Relaxed surfaces of HfTi5N5 (C2/m)

Miller indices refer to the conventional cell with roughly a = 9.6 Å, b = 4.3 Å, c = 6.1 Å, beta = 108.6°. A slab's termination, or an adsorbate's site, needn't be the most stable one. Unless it was free, the lattice is the bulk crystal's, which may come from another functional.

A (010) slab with O added as an adsorbate (4 Hf, 20 N, 1 O and 20 Ti atoms), relaxed in r2SCAN with the first 22 atoms held:
45
Lattice="6.0427 0 0 -2.987 9.0904 0 0 0 21.4706" pbc="T T F"
N 1.54 1.538 6.227
N 4.526 1.588 6.189
N 1.528 4.545 6.183
N -1.47 7.503 6.189
N 1.516 7.552 6.227
Hf 0 0 6.299
Ti 3.021 0 6.416
Ti 2.986 2.913 6.402
Ti 0.098 2.986 6.372
Ti 2.958 6.104 6.372
Ti 0.07 6.177 6.402
N 0 0 8.362
Ti 1.514 1.554 8.421
Ti 4.555 1.595 8.433
N -0.01 3.006 8.408
N 3.07 3.025 8.429
Ti -1.494 4.545 8.408
Hf 1.528 4.545 8.438
N -0.015 6.065 8.429
N 3.066 6.084 8.408
Ti -1.499 7.495 8.433
Ti 1.542 7.536 8.421
Hf 0 0 10.514
N 4.501 1.518 10.529
Ti 3.019 2.971 10.531
Ti 0.037 6.119 10.531
N -1.444 7.573 10.529
Ti 3.022 0 10.608
N 1.543 1.538 10.555
Ti 0.01 2.993 10.55
N 1.528 4.545 10.615
Ti 3.046 6.098 10.55
N 1.514 7.552 10.555
Ti 4.567 1.62 12.532
Ti -1.493 4.545 12.547
Ti -1.511 7.471 12.533
Ti 1.463 1.536 12.567
Ti 1.593 7.554 12.567
O 3.022 0 12.706
Hf 1.528 4.545 12.675
N 6.042 0 12.76
N -0.011 3.004 12.755
N 3.048 2.975 12.767
N 0.008 6.115 12.767
N 3.068 6.086 12.755

A (010) slab (4 Hf, 20 N and 20 Ti atoms), relaxed in HSE06+D4 with the first 22 atoms held:
44
Lattice="6.0427 0 0 -2.987 9.0904 0 0 0 21.4706" pbc="T T F"
N 1.54 1.538 6.227
N 4.526 1.588 6.189
N 1.528 4.545 6.183
N -1.47 7.503 6.189
N 1.516 7.552 6.227
Hf 0 0 6.299
Ti 3.021 0 6.416
Ti 2.986 2.913 6.402
Ti 0.098 2.986 6.372
Ti 2.958 6.104 6.372
Ti 0.07 6.177 6.402
N 0 0 8.362
Ti 1.514 1.554 8.421
Ti 4.555 1.595 8.433
N -0.01 3.006 8.408
N 3.07 3.025 8.429
Ti -1.494 4.545 8.408
Hf 1.528 4.545 8.438
N -0.015 6.065 8.429
N 3.066 6.084 8.408
Ti -1.499 7.495 8.433
Ti 1.542 7.536 8.421
Hf 0 0 10.504
Ti 3.021 0 10.534
N 1.541 1.534 10.522
N 4.489 1.51 10.494
Ti 3.008 2.939 10.492
Ti 0.018 2.965 10.507
Ti 3.037 6.125 10.507
Ti 0.048 6.152 10.492
N -1.434 7.581 10.494
N 1.515 7.556 10.522
N 1.528 4.545 10.576
Ti -1.494 4.545 12.446
Ti 1.407 1.566 12.532
Ti 4.58 1.652 12.494
Ti -1.524 7.438 12.494
Ti 1.648 7.525 12.532
Hf 1.528 4.545 12.621
N 0 0 12.747
N -0.015 3.008 12.674
N 3.048 2.953 12.712
N 0.008 6.137 12.712
N 3.07 6.082 12.674

A (010) slab with O added as an adsorbate (4 Hf, 20 N, 1 O and 20 Ti atoms), relaxed in HSE06+D4 with the first 22 atoms held:
45
Lattice="6.0427 0 0 -2.987 9.0904 0 0 0 21.4706" pbc="T T F"
N 1.54 1.538 6.227
N 4.526 1.588 6.189
N 1.528 4.545 6.183
N -1.47 7.503 6.189
N 1.516 7.552 6.227
Hf 0 0 6.299
Ti 3.021 0 6.416
Ti 2.986 2.913 6.402
Ti 0.098 2.986 6.372
Ti 2.958 6.104 6.372
Ti 0.07 6.177 6.402
N 0 0 8.362
Ti 1.514 1.554 8.421
Ti 4.555 1.595 8.433
N -0.01 3.006 8.408
N 3.07 3.025 8.429
Ti -1.494 4.545 8.408
Hf 1.528 4.545 8.438
N -0.015 6.065 8.429
N 3.066 6.084 8.408
Ti -1.499 7.495 8.433
Ti 1.542 7.536 8.421
Hf 0 0 10.486
N 1.549 1.528 10.512
N 4.49 1.507 10.484
Ti 0.018 2.959 10.507
Ti 3.01 2.955 10.484
Ti 0.045 6.135 10.484
Ti 3.039 6.131 10.507
N -1.434 7.583 10.484
N 1.507 7.562 10.512
Ti 3.022 0 10.582
N 1.528 4.545 10.577
Ti -1.493 4.545 12.433
Ti 1.451 1.542 12.499
Ti 4.567 1.643 12.461
Ti -1.511 7.448 12.461
Ti 1.605 7.547 12.499
O 3.022 0 12.649
Hf 1.528 4.545 12.618
N 6.042 0 12.713
N -0.014 3.006 12.683
N 3.046 2.965 12.694
N 0.01 6.125 12.694
N 3.071 6.084 12.683

A (010) slab with H added as an adsorbate (1 H, 4 Hf, 20 N and 20 Ti atoms), relaxed in r2SCAN with the first 22 atoms held:
45
Lattice="6.0427 0 0 -2.987 9.0904 0 0 0 21.4706" pbc="T T F"
N 1.54 1.538 6.227
N 4.526 1.588 6.189
N 1.528 4.545 6.183
N -1.47 7.503 6.189
N 1.516 7.552 6.227
Hf 0 0 6.299
Ti 3.021 0 6.416
Ti 2.986 2.913 6.402
Ti 0.098 2.986 6.372
Ti 2.958 6.104 6.372
Ti 0.07 6.177 6.402
N 0 0 8.362
Ti 1.514 1.554 8.421
Ti 4.555 1.595 8.433
N -0.01 3.006 8.408
N 3.07 3.025 8.429
Ti -1.494 4.545 8.408
Hf 1.528 4.545 8.438
N -0.015 6.065 8.429
N 3.066 6.084 8.408
Ti -1.499 7.495 8.433
Ti 1.542 7.536 8.421
Hf 0 0 10.526
Ti 3.021 0 10.538
N 4.502 1.522 10.544
Ti 0.013 2.991 10.548
Ti 3.016 2.955 10.536
Ti 0.039 6.136 10.536
Ti 3.042 6.099 10.549
N -1.446 7.568 10.544
N 1.539 1.54 10.562
N 1.528 4.545 10.613
N 1.517 7.55 10.562
H 3.021 0 12.572
Ti 1.439 1.556 12.601
Ti 4.592 1.621 12.572
Ti -1.493 4.545 12.554
Ti -1.536 7.47 12.572
Ti 1.617 7.535 12.601
N -0.012 3.009 12.743
Hf 1.528 4.545 12.673
N 3.068 6.082 12.743
N 0 0 12.786
N 3.047 2.965 12.776
N 0.008 6.125 12.776

A (010) slab with Cl added as an adsorbate (1 Cl, 4 Hf, 20 N and 20 Ti atoms), relaxed in r2SCAN with the first 22 atoms held:
45
Lattice="6.0427 0 0 -2.987 9.0904 0 0 0 21.4706" pbc="T T F"
N 1.54 1.538 6.227
N 4.526 1.588 6.189
N 1.528 4.545 6.183
N -1.47 7.503 6.189
N 1.516 7.552 6.227
Hf 0 0 6.299
Ti 3.021 0 6.416
Ti 2.986 2.913 6.402
Ti 0.098 2.986 6.372
Ti 2.958 6.104 6.372
Ti 0.07 6.177 6.402
N 0 0 8.362
Ti 1.514 1.554 8.421
Ti 4.555 1.595 8.433
N -0.01 3.006 8.408
N 3.07 3.025 8.429
Ti -1.494 4.545 8.408
Hf 1.528 4.545 8.438
N -0.015 6.065 8.429
N 3.066 6.084 8.408
Ti -1.499 7.495 8.433
Ti 1.542 7.536 8.421
Hf 0 0 10.538
Ti 3.021 0 10.543
Ti 3.016 2.943 10.537
Ti 0.016 2.992 10.538
Ti 0.039 6.147 10.537
Ti 3.04 6.099 10.538
N 1.539 1.532 10.574
N 4.505 1.52 10.553
N 1.528 4.545 10.609
N -1.45 7.571 10.553
N 1.516 7.559 10.574
Ti -1.493 4.546 12.517
Ti 1.455 1.533 12.626
Ti 4.576 1.612 12.595
Ti -1.521 7.479 12.596
Ti 1.6 7.559 12.627
N -0.006 2.988 12.715
Hf 1.528 4.545 12.663
N 3.061 6.104 12.715
N 0 0.001 12.769
N 3.055 2.987 12.769
N 0.001 6.104 12.768
Cl 3.024 0.004 14.279

A (010) slab with Cl added as an adsorbate (1 Cl, 4 Hf, 20 N and 20 Ti atoms), relaxed in r2SCAN with the first 22 atoms held:
45
Lattice="6.0427 0 0 -2.987 9.0904 0 0 0 21.4706" pbc="T T F"
N 1.54 1.538 6.227
N 4.526 1.588 6.189
N 1.528 4.545 6.183
N -1.47 7.503 6.189
N 1.516 7.552 6.227
Hf 0 0 6.299
Ti 3.021 0 6.416
Ti 2.986 2.913 6.402
Ti 0.098 2.986 6.372
Ti 2.958 6.104 6.372
Ti 0.07 6.177 6.402
N 0 0 8.362
Ti 1.514 1.554 8.421
Ti 4.555 1.595 8.433
N -0.01 3.006 8.408
N 3.07 3.025 8.429
Ti -1.494 4.545 8.408
Hf 1.528 4.545 8.438
N -0.015 6.065 8.429
N 3.066 6.084 8.408
Ti -1.499 7.495 8.433
Ti 1.542 7.536 8.421
Hf 0 0 10.528
N 4.504 1.534 10.545
Ti 0.035 3.013 10.548
Ti 2.997 2.97 10.547
Ti 0.059 6.121 10.547
Ti 3.02 6.078 10.548
N -1.449 7.557 10.545
Ti 3.021 0 10.568
N 1.535 1.543 10.56
N 1.528 4.545 10.63
N 1.521 7.548 10.56
Ti -1.493 4.546 12.55
Ti 1.428 1.566 12.591
Ti 4.583 1.637 12.558
Ti -1.527 7.454 12.558
Ti 1.627 7.525 12.59
N 3.05 2.945 12.734
N -0.017 3.004 12.693
N 0.005 6.145 12.734
N 3.073 6.087 12.693
N -0.001 0 12.776
Hf 1.528 4.545 12.933
Cl 1.529 4.546 15.347

A (010) slab with H added as an adsorbate (1 H, 4 Hf, 20 N and 20 Ti atoms), relaxed in HSE06+D4 with the first 22 atoms held:
45
Lattice="6.0427 0 0 -2.987 9.0904 0 0 0 21.4706" pbc="T T F"
N 1.54 1.538 6.227
N 4.526 1.588 6.189
N 1.528 4.545 6.183
N -1.47 7.503 6.189
N 1.516 7.552 6.227
Hf 0 0 6.299
Ti 3.021 0 6.416
Ti 2.986 2.913 6.402
Ti 0.098 2.986 6.372
Ti 2.958 6.104 6.372
Ti 0.07 6.177 6.402
N 0 0 8.362
Ti 1.514 1.554 8.421
Ti 4.555 1.595 8.433
N -0.01 3.006 8.408
N 3.07 3.025 8.429
Ti -1.494 4.545 8.408
Hf 1.528 4.545 8.438
N -0.015 6.065 8.429
N 3.066 6.084 8.408
Ti -1.499 7.495 8.433
Ti 1.542 7.536 8.421
Hf 0 0 10.494
Ti 3.021 0 10.498
N 1.544 1.533 10.523
N 4.489 1.511 10.497
Ti 3.007 2.936 10.49
Ti 0.018 2.964 10.516
Ti 3.037 6.127 10.516
Ti 0.049 6.154 10.49
N -1.433 7.579 10.497
N 1.512 7.557 10.523
N 1.528 4.545 10.579
Ti -1.493 4.545 12.437
H 3.021 0 12.514
Ti 1.41 1.554 12.541
Ti 4.589 1.63 12.504
Ti -1.533 7.46 12.504
Ti 1.646 7.536 12.541
Hf 1.528 4.545 12.625
N 0 0 12.744
N -0.017 3.014 12.678
N 3.052 2.966 12.7
N 0.004 6.124 12.7
N 3.073 6.076 12.678

A (010) slab with Cl added as an adsorbate (1 Cl, 4 Hf, 20 N and 20 Ti atoms), relaxed in HSE06+D4 with the first 22 atoms held:
45
Lattice="6.0427 0 0 -2.987 9.0904 0 0 0 21.4706" pbc="T T F"
N 1.54 1.538 6.227
N 4.526 1.588 6.189
N 1.528 4.545 6.183
N -1.47 7.503 6.189
N 1.516 7.552 6.227
Hf 0 0 6.299
Ti 3.021 0 6.416
Ti 2.986 2.913 6.402
Ti 0.098 2.986 6.372
Ti 2.958 6.104 6.372
Ti 0.07 6.177 6.402
N 0 0 8.362
Ti 1.514 1.554 8.421
Ti 4.555 1.595 8.433
N -0.01 3.006 8.408
N 3.07 3.025 8.429
Ti -1.494 4.545 8.408
Hf 1.528 4.545 8.438
N -0.015 6.065 8.429
N 3.066 6.084 8.408
Ti -1.499 7.495 8.433
Ti 1.542 7.536 8.421
Hf 0 0 10.508
Ti 3.021 0 10.509
N 1.548 1.521 10.539
N 4.493 1.509 10.509
Ti 3.01 2.93 10.49
Ti 0.023 2.967 10.497
Ti 3.033 6.124 10.497
Ti 0.045 6.161 10.49
N -1.438 7.582 10.509
N 1.508 7.569 10.539
N 1.528 4.545 10.578
Ti -1.493 4.546 12.402
Ti 4.571 1.631 12.522
Ti -1.516 7.459 12.521
Ti 1.429 1.535 12.562
N -0.008 2.989 12.645
Hf 1.528 4.545 12.616
N 3.064 6.102 12.645
Ti 1.626 7.555 12.562
N 3.056 2.982 12.7
N 0 6.109 12.7
N -2.985 9.089 12.729
Cl 3.024 -0.001 14.204
